Relaxed structures from a DFT study of the aqueous cleavage of the Ga-N bond of Ga(OH)2(H2O)-NHGa(OH)2(H2O) (a cluster model of GaN) by water (helped by NH3); 3 further explicit waters, hydrolysis

They can include metastable forms and fragments. Learned potentials proposed many of the starting structures.

The reactants' complex (2 Ga, 20 H, 2 N and 10 O atoms, singlet), relaxed in B3LYP-D4 in a continuum of water:
34
pbc="F F F"
O 0.784 1.179 -2.981
Ga 0.545 0.975 -1.152
O 2.137 1.056 -0.175
O -0.747 2.193 -0.588
N -0.211 -0.776 -0.683
Ga -1.459 -0.843 0.849
O -0.977 -2.177 2.046
O -1.299 0.746 1.806
O -3.111 -1.065 0.02
O 3.114 -1.456 0.189
N 1.385 0.793 2.526
O -1.701 0.318 -3.932
O -3.089 1.154 -1.634
O 1.717 -2.048 2.528
H 1.525 0.647 -3.307
H 2.756 1.722 -0.508
H 1.717 1.417 3.265
H -0.515 3.116 -0.77
H 0.566 -1.419 -0.5
H -1.264 -3.053 1.749
H -1.245 1.473 1.152
H 2.167 -1.956 1.657
H -3.843 -1.048 0.654
H 2.949 -1.953 -0.625
H 2.802 -0.533 -0.002
H 1.812 1.036 1.605
H 1.619 -0.2 2.738
H 0.341 0.857 2.407
H -0.792 0.602 -3.679
H -2.247 0.578 -3.155
H -3.192 0.356 -1.061
H -2.303 1.616 -1.253
H -0.694 -1.15 -1.506
H 0.754 -2.158 2.32

The products' complex (2 Ga, 20 H, 2 N and 10 O atoms, singlet), relaxed in B3LYP-D4 in a continuum of water:
34
pbc="F F F"
O -1.853 2.783 -2.481
Ga -1.165 1.665 -1.186
O -2.321 0.325 -0.618
O -0.444 2.704 0.179
N 0.391 0.632 -1.86
Ga -0.034 -2.4 0.782
O -1.202 -1.13 1.459
O 1.282 -1.499 -0.218
O 2.739 0.271 1.123
O -1.004 -3.564 -0.313
N 0.249 1.032 2.313
O 0.872 -3.245 2.166
O 2.326 2.767 -0.119
O -2.113 -1.914 -2.233
H -2.399 2.297 -3.118
H -3.217 0.65 -0.443
H -0.045 1.773 1.636
H 1.35 2.829 -0.014
H 1.209 1.241 -1.958
H -1.659 -0.644 0.733
H 1.797 -2.102 -0.774
H 2.271 -0.455 0.62
H 3.548 -0.121 1.482
H -0.442 -4.269 -0.669
H -1.714 -2.558 -1.599
H 0.114 1.345 3.277
H -0.925 3.533 0.318
H -0.326 0.168 2.107
H 0.195 0.232 -2.783
H 0.28 -3.805 2.689
H 1.246 0.809 2.136
H 2.554 1.907 0.294
H -2.231 -1.1 -1.692
H 0.671 -0.158 -1.234
